Relaxed structures from a DFT study of the etch step *Ti + *OH + HF(g) → *Ti-F + H2O(g) (HF turning OH into H2O, with its F going to Ti; once the site has reacted with 1 HF) on bare tetragonal SrTiO3(001), TiO2-ended

They can include metastable forms and reference structures, such as a clean host or a free molecule. Learned potentials proposed many of the starting structures, and made any amorphous part.

A slab (FHO64Sr16Ti24), relaxed in r2SCAN+rVV10 with the first 40 atoms held:
106
Lattice="11.0046 0 0 0 11.0046 0 0 0 25" pbc="T T F"
O 1.368 1.44 6.019
O 4.113 1.425 6.011
O 6.871 1.44 6.019
O 9.615 1.425 6.011
O 1.376 4.192 6.007
O 4.133 4.176 6
O 6.878 4.192 6.007
O 9.636 4.176 6
O 1.368 6.943 6.019
O 4.113 6.928 6.011
O 6.871 6.943 6.019
O 9.615 6.928 6.011
O 1.376 9.694 6.007
O 4.133 9.679 6
O 6.878 9.694 6.007
O 9.636 9.679 6
Ti 2.747 2.672 6.094
Ti 8.249 2.672 6.094
Ti 5.495 5.42 6.092
Ti 10.997 5.42 6.092
Ti 2.747 8.175 6.094
Ti 8.249 8.175 6.094
Ti 5.495 10.922 6.092
Ti 10.997 10.922 6.092
Sr -0.001 2.709 7.84
Sr 5.502 2.709 7.84
Sr 2.739 5.46 7.839
Sr 8.241 5.46 7.839
Sr -0.001 8.211 7.84
Sr 5.502 8.211 7.84
Sr 2.739 10.963 7.839
Sr 8.241 10.963 7.839
O 5.492 0.015 7.94
O 10.994 0.015 7.94
O 2.755 2.787 7.94
O 8.258 2.787 7.94
O 5.492 5.518 7.94
O 10.994 5.518 7.94
O 2.755 8.29 7.94
O 8.258 8.29 7.94
O 6.992 6.802 9.849
O 1.479 1.274 9.856
O 6.997 1.295 9.872
O 4.255 1.495 9.895
O 9.742 1.509 9.902
Ti 8.249 2.677 9.892
O 1.265 4.052 9.904
O 6.776 4.055 9.908
O 9.522 4.261 9.908
Ti 5.48 5.436 9.887
Ti 10.968 5.443 9.888
O 1.486 6.797 9.881
O 4.235 7.017 9.885
O 9.74 7.014 9.889
Ti 2.736 8.179 9.888
Ti 8.219 8.2 9.88
O 1.271 9.545 9.894
O 6.789 9.551 9.895
O 4.027 9.759 9.925
O 9.536 9.764 9.949
Ti 10.996 10.948 9.888
Ti 5.451 10.973 9.886
Ti 2.714 2.695 9.994
O 4.033 4.264 9.953
O 5.542 0.012 11.846
O 2.705 2.68 11.845
O 8.26 2.739 11.847
O 0 5.533 11.846
O 5.565 5.595 11.844
O 0.072 0.043 11.874
Sr 2.724 0.022 11.92
Sr 5.441 2.742 11.94
Sr 2.711 5.465 11.944
Sr 8.234 5.482 11.905
O 8.227 8.213 11.854
Sr 10.977 8.223 11.901
O 2.741 8.252 11.851
Sr 5.455 8.284 11.899
Sr 8.195 10.997 11.907
Sr 0.019 2.749 11.964
Ti 5.411 0.015 13.693
O 4.169 1.358 13.748
Ti 8.161 2.759 13.687
O 1.407 4.081 13.73
O 4.175 4.153 13.673
Ti 10.909 5.509 13.694
Ti 5.493 5.596 13.675
Ti 2.661 8.245 13.692
Ti 8.167 8.259 13.686
O 9.653 9.594 13.743
Ti 10.867 10.956 13.698
O 6.94 1.365 13.791
O 9.713 1.361 13.772
O 6.912 4.112 13.753
O 9.674 4.119 13.76
O 1.43 6.854 13.781
O 4.18 6.874 13.785
O 6.924 6.854 13.839
O 9.671 6.863 13.785
O 1.415 9.604 13.819
O 4.169 9.634 13.762
O 6.926 9.602 13.776
Ti 2.818 2.951 14.041
O 1.484 1.219 14.078
H 2.102 0.632 14.538
F 2.91 2.874 15.82

A slab (F2H2O64Sr16Ti24), relaxed in r2SCAN+rVV10 with the first 40 atoms held:
108
Lattice="11.0046 0 0 0 11.0046 0 0 0 25" pbc="T T F"
O 1.368 1.44 6.019
O 4.113 1.425 6.011
O 6.871 1.44 6.019
O 9.615 1.425 6.011
O 1.376 4.192 6.007
O 4.133 4.176 6
O 6.878 4.192 6.007
O 9.636 4.176 6
O 1.368 6.943 6.019
O 4.113 6.928 6.011
O 6.871 6.943 6.019
O 9.615 6.928 6.011
O 1.376 9.694 6.007
O 4.133 9.679 6
O 6.878 9.694 6.007
O 9.636 9.679 6
Ti 2.747 2.672 6.094
Ti 8.249 2.672 6.094
Ti 5.495 5.42 6.092
Ti 10.997 5.42 6.092
Ti 2.747 8.175 6.094
Ti 8.249 8.175 6.094
Ti 5.495 10.922 6.092
Ti 10.997 10.922 6.092
Sr -0.001 2.709 7.84
Sr 5.502 2.709 7.84
Sr 2.739 5.46 7.839
Sr 8.241 5.46 7.839
Sr -0.001 8.211 7.84
Sr 5.502 8.211 7.84
Sr 2.739 10.963 7.839
Sr 8.241 10.963 7.839
O 5.492 0.015 7.94
O 10.994 0.015 7.94
O 2.755 2.787 7.94
O 8.258 2.787 7.94
O 5.492 5.518 7.94
O 10.994 5.518 7.94
O 2.755 8.29 7.94
O 8.258 8.29 7.94
O 7.007 6.781 9.846
O 1.487 1.273 9.853
O 7 1.293 9.873
O 4.237 1.472 9.942
O 9.751 1.482 9.906
Ti 8.194 2.733 9.888
O 6.806 4.043 9.89
O 1.288 4.051 9.862
O 9.554 4.234 9.912
Ti 5.439 5.498 9.884
Ti 10.956 5.473 9.884
O 1.496 6.787 9.875
O 4.246 6.982 9.897
O 9.752 6.986 9.914
Ti 2.685 8.234 9.884
Ti 8.187 8.224 9.881
O 1.297 9.535 9.894
O 6.814 9.528 9.853
O 4.046 9.722 9.921
O 9.56 9.736 9.95
Ti 5.446 10.988 9.935
Ti 10.94 11.002 9.888
Ti 2.682 2.72 9.972
O 4.061 4.232 9.963
O 8.267 2.76 11.841
O 5.589 5.578 11.843
O 5.609 10.933 11.826
O 0.08 0.035 11.871
Sr 2.716 0.004 11.872
Sr 8.172 0.005 11.92
O 2.616 2.744 11.862
Sr 5.478 2.757 11.886
Sr 10.986 2.772 11.942
O 0.052 5.491 11.857
Sr 2.711 5.494 11.928
Sr 8.238 5.501 11.905
O 2.732 8.235 11.854
O 8.208 8.229 11.855
Sr 10.961 8.234 11.901
Sr 5.444 8.31 11.913
O 4.143 1.347 13.434
O 6.928 1.387 13.741
Ti 8.151 2.764 13.685
O 4.175 4.138 13.656
Ti 10.908 5.511 13.703
Ti 5.507 5.602 13.67
Ti 2.648 8.24 13.695
Ti 8.152 8.285 13.691
O 4.153 9.649 13.749
O 9.649 9.595 13.743
Ti 10.864 10.962 13.691
Ti 5.362 0.038 13.776
O 9.707 1.362 13.761
O 1.428 4.054 13.839
O 6.916 4.123 13.772
O 9.681 4.12 13.762
O 1.436 6.842 13.799
O 4.185 6.87 13.777
O 6.926 6.853 13.84
O 9.679 6.858 13.756
O 1.403 9.59 13.822
O 6.919 9.602 13.804
Ti 2.83 2.916 13.882
O 1.48 1.202 14.09
H 2.087 0.598 14.541
F 3.364 2.389 15.678
F 4.967 0.645 15.776
H 4.293 1.422 15.751

A slab (F2O63Sr16Ti24), relaxed in r2SCAN+rVV10 with the first 40 atoms held:
105
Lattice="11.0046 0 0 0 11.0046 0 0 0 25" pbc="T T F"
O 1.368 1.44 6.019
O 4.113 1.425 6.011
O 6.871 1.44 6.019
O 9.615 1.425 6.011
O 1.376 4.192 6.007
O 4.133 4.176 6
O 6.878 4.192 6.007
O 9.636 4.176 6
O 1.368 6.943 6.019
O 4.113 6.928 6.011
O 6.871 6.943 6.019
O 9.615 6.928 6.011
O 1.376 9.694 6.007
O 4.133 9.679 6
O 6.878 9.694 6.007
O 9.636 9.679 6
Ti 2.747 2.672 6.094
Ti 8.249 2.672 6.094
Ti 5.495 5.42 6.092
Ti 10.997 5.42 6.092
Ti 2.747 8.174 6.094
Ti 8.249 8.174 6.094
Ti 5.495 10.922 6.092
Ti 10.997 10.922 6.092
Sr -0.001 2.709 7.84
Sr 5.502 2.709 7.84
Sr 2.739 5.46 7.839
Sr 8.241 5.46 7.839
Sr -0.001 8.211 7.84
Sr 5.502 8.211 7.84
Sr 2.739 10.963 7.839
Sr 8.241 10.963 7.839
O 5.492 0.016 7.94
O 10.994 0.016 7.94
O 2.755 2.787 7.94
O 8.258 2.787 7.94
O 5.492 5.518 7.94
O 10.994 5.518 7.94
O 2.755 8.29 7.94
O 8.258 8.29 7.94
O 1.483 1.271 9.895
O 7.002 1.292 9.879
O 4.262 1.51 9.891
O 9.75 1.521 9.892
Ti 8.262 2.669 9.894
O 1.251 4.046 9.899
O 6.766 4.048 9.919
O 4.022 4.283 9.923
O 9.506 4.274 9.905
Ti 5.485 5.43 9.884
Ti 10.979 5.424 9.889
O 1.488 6.796 9.891
O 6.99 6.797 9.857
O 4.236 7.032 9.9
O 9.739 7.025 9.887
Ti 2.741 8.182 9.889
Ti 8.234 8.189 9.877
O 1.252 9.538 9.885
O 6.769 9.547 9.893
O 4.01 9.775 9.922
O 9.513 9.773 9.929
Ti 10.996 10.938 9.89
Ti 5.459 10.958 9.886
Ti 2.736 2.686 9.99
O 5.543 0.005 11.846
O 2.755 2.74 11.836
O 11.002 5.534 11.845
O 0.014 0.001 11.87
Sr 5.457 2.741 11.936
O 8.282 2.723 11.855
Sr 2.718 5.471 11.94
Sr 8.238 5.468 11.911
O 5.544 5.57 11.852
O 8.227 8.217 11.854
Sr 10.978 8.207 11.892
O 2.73 8.281 11.856
Sr 5.456 8.282 11.899
Sr 8.194 10.988 11.906
Sr 2.723 0.03 11.96
Sr 0.034 2.728 11.987
Ti 5.407 0.016 13.692
F 1.403 1.37 13.728
O 4.153 1.359 13.714
Ti 8.171 2.742 13.695
O 1.43 4.124 13.722
O 4.189 4.142 13.742
O 6.928 4.111 13.75
Ti 10.917 5.494 13.693
Ti 5.493 5.597 13.68
Ti 8.164 8.245 13.684
Ti 2.659 8.263 13.695
Ti 10.861 10.911 13.699
O 9.705 1.336 13.826
O 6.928 1.367 13.79
O 9.689 4.111 13.765
O 1.417 6.902 13.782
O 4.167 6.871 13.775
O 6.912 6.852 13.836
O 9.662 6.855 13.782
O 4.182 9.628 13.76
O 6.934 9.6 13.778
O 9.657 9.579 13.751
O 1.422 9.672 13.825
Ti 2.841 2.941 14.008
F 2.771 2.733 15.774

A slab (F2O63Sr16Ti24), relaxed in r2SCAN+rVV10 with the first 40 atoms held:
105
Lattice="11.0046 0 0 0 11.0046 0 0 0 25" pbc="T T F"
O 1.37 1.44 6.02
O 4.11 1.43 6.01
O 6.87 1.44 6.02
O 9.62 1.43 6.01
O 1.38 4.19 6.01
O 4.13 4.18 6
O 6.88 4.19 6.01
O 9.64 4.18 6
O 1.37 6.94 6.02
O 4.11 6.93 6.01
O 6.87 6.94 6.02
O 9.62 6.93 6.01
O 1.38 9.69 6.01
O 4.13 9.68 6
O 6.88 9.69 6.01
O 9.64 9.68 6
Ti 2.75 2.67 6.09
Ti 8.25 2.67 6.09
Ti 5.5 5.42 6.09
Ti 11 5.42 6.09
Ti 2.75 8.17 6.09
Ti 8.25 8.17 6.09
Ti 5.5 10.92 6.09
Ti 11 10.92 6.09
Sr 0 2.71 7.84
Sr 5.5 2.71 7.84
Sr 2.74 5.46 7.84
Sr 8.24 5.46 7.84
Sr 0 8.21 7.84
Sr 5.5 8.21 7.84
Sr 2.74 10.96 7.84
Sr 8.24 10.96 7.84
O 5.49 0.02 7.94
O 10.99 0.02 7.94
O 2.76 2.79 7.94
O 8.26 2.79 7.94
O 5.49 5.52 7.94
O 10.99 5.52 7.94
O 2.76 8.29 7.94
O 8.26 8.29 7.94
O 1.48 1.276 9.892
O 7 1.296 9.876
O 4.26 1.507 9.894
O 9.747 1.516 9.896
Ti 8.261 2.671 9.893
O 1.257 4.051 9.896
O 6.771 4.053 9.916
O 4.027 4.281 9.926
O 9.511 4.269 9.907
Ti 5.484 5.433 9.885
Ti 10.978 5.427 9.887
O 1.484 6.801 9.889
O 6.986 6.802 9.854
O 4.233 7.028 9.903
O 9.735 7.021 9.89
Ti 2.739 8.184 9.887
Ti 8.232 8.192 9.878
O 1.258 9.543 9.879
O 6.775 9.551 9.889
O 4.016 9.772 9.924
O 9.518 9.768 9.931
Ti 10.995 10.941 9.888
Ti 5.459 10.962 9.888
Ti 2.734 2.689 9.989
O 5.548 0.006 11.846
O 2.753 2.741 11.835
O 0 5.535 11.845
O 0.019 0 11.869
Sr 5.459 2.745 11.936
O 8.278 2.724 11.855
Sr 2.719 5.474 11.939
Sr 8.239 5.47 11.909
O 5.55 5.572 11.853
O 8.223 8.216 11.854
Sr 10.977 8.208 11.888
O 2.727 8.284 11.856
Sr 5.456 8.285 11.897
Sr 8.196 10.991 11.906
Sr 2.724 0.032 11.959
Sr 0.034 2.729 11.985
Ti 5.408 0.018 13.692
F 1.403 1.372 13.729
O 4.154 1.36 13.711
Ti 8.171 2.743 13.695
O 1.431 4.126 13.723
O 4.188 4.145 13.739
Ti 10.918 5.495 13.692
Ti 5.494 5.599 13.68
Ti 8.164 8.247 13.684
Ti 2.659 8.264 13.694
O 9.658 9.58 13.746
Ti 10.863 10.912 13.698
O 9.706 1.336 13.821
O 6.929 1.367 13.792
O 6.927 4.111 13.751
O 9.689 4.112 13.764
O 1.419 6.903 13.781
O 4.168 6.874 13.771
O 6.913 6.852 13.839
O 9.664 6.856 13.781
O 4.185 9.629 13.758
O 6.936 9.601 13.779
O 1.424 9.674 13.829
Ti 2.841 2.943 14.007
F 2.771 2.735 15.772

A slab (F2O63Sr16Ti24), relaxed in r2SCAN+rVV10 with the first 40 atoms held:
105
Lattice="11.0046 0 0 0 11.0046 0 0 0 25" pbc="T T F"
O 1.368 1.44 6.019
O 4.113 1.425 6.011
O 6.871 1.44 6.019
O 9.615 1.425 6.011
O 1.376 4.192 6.007
O 4.133 4.176 6
O 6.878 4.192 6.007
O 9.636 4.176 6
O 1.368 6.943 6.019
O 4.113 6.928 6.011
O 6.871 6.943 6.019
O 9.615 6.928 6.011
O 1.376 9.694 6.007
O 4.133 9.679 6
O 6.878 9.694 6.007
O 9.636 9.679 6
Ti 2.747 2.672 6.094
Ti 8.249 2.672 6.094
Ti 5.495 5.42 6.092
Ti 10.997 5.42 6.092
Ti 2.747 8.175 6.094
Ti 8.249 8.175 6.094
Ti 5.495 10.922 6.092
Ti 10.997 10.922 6.092
Sr -0.001 2.709 7.84
Sr 5.502 2.709 7.84
Sr 2.739 5.46 7.839
Sr 8.241 5.46 7.839
Sr -0.001 8.211 7.84
Sr 5.502 8.211 7.84
Sr 2.739 10.963 7.839
Sr 8.241 10.963 7.839
O 5.492 0.015 7.94
O 10.994 0.015 7.94
O 2.755 2.787 7.94
O 8.258 2.787 7.94
O 5.492 5.518 7.94
O 10.994 5.518 7.94
O 2.755 8.29 7.94
O 8.258 8.29 7.94
O 1.503 1.296 9.892
O 6.986 1.299 9.889
O 4.247 1.528 9.879
O 9.737 1.521 9.894
Ti 2.745 2.676 9.888
Ti 8.249 2.68 9.889
O 1.27 4.042 9.896
O 6.769 4.054 9.897
O 4.021 4.274 9.93
O 9.519 4.268 9.906
Ti 10.988 5.42 9.895
Ti 5.476 5.456 9.879
O 1.487 6.787 9.877
O 6.986 6.801 9.856
O 4.24 7.017 9.886
O 9.736 7.012 9.91
Ti 2.713 8.2 9.886
Ti 8.256 8.186 9.883
O 1.275 9.527 9.897
O 6.756 9.554 9.908
O 4.013 9.775 9.923
O 9.501 9.752 9.928
Ti 5.475 10.938 9.888
Ti 10.972 10.947 9.992
O 0.019 0.011 11.837
O 8.241 2.76 11.845
O 2.765 8.219 11.846
O 5.489 0.042 11.857
O 2.771 2.746 11.865
Sr 5.516 2.741 11.887
O 0.033 5.5 11.854
Sr 2.721 5.527 11.907
Sr 8.24 5.472 11.91
O 5.547 5.555 11.854
O 8.204 8.211 11.858
Sr 5.448 8.27 11.894
Sr 10.972 8.261 11.944
Sr 8.244 10.995 11.949
Sr 10.992 2.686 11.986
Sr 2.675 10.985 11.95
Ti 5.402 0.004 13.692
O 9.649 1.336 13.725
F 1.398 1.363 13.728
Ti 8.167 2.742 13.693
Ti 2.846 2.896 13.693
O 4.187 4.106 13.747
Ti 10.917 5.496 13.695
Ti 5.502 5.59 13.683
Ti 2.648 8.26 13.693
Ti 8.153 8.254 13.686
O 1.407 9.615 13.71
O 9.619 9.574 13.744
O 4.105 1.349 13.826
O 6.895 1.374 13.779
O 1.438 4.072 13.811
O 6.922 4.114 13.771
O 9.685 4.102 13.763
O 4.173 6.842 13.786
O 9.659 6.845 13.763
O 1.42 6.866 13.788
O 6.909 6.851 13.844
O 4.165 9.615 13.755
O 6.902 9.606 13.769
Ti 10.816 10.915 14.007
F 0.029 10.989 15.772
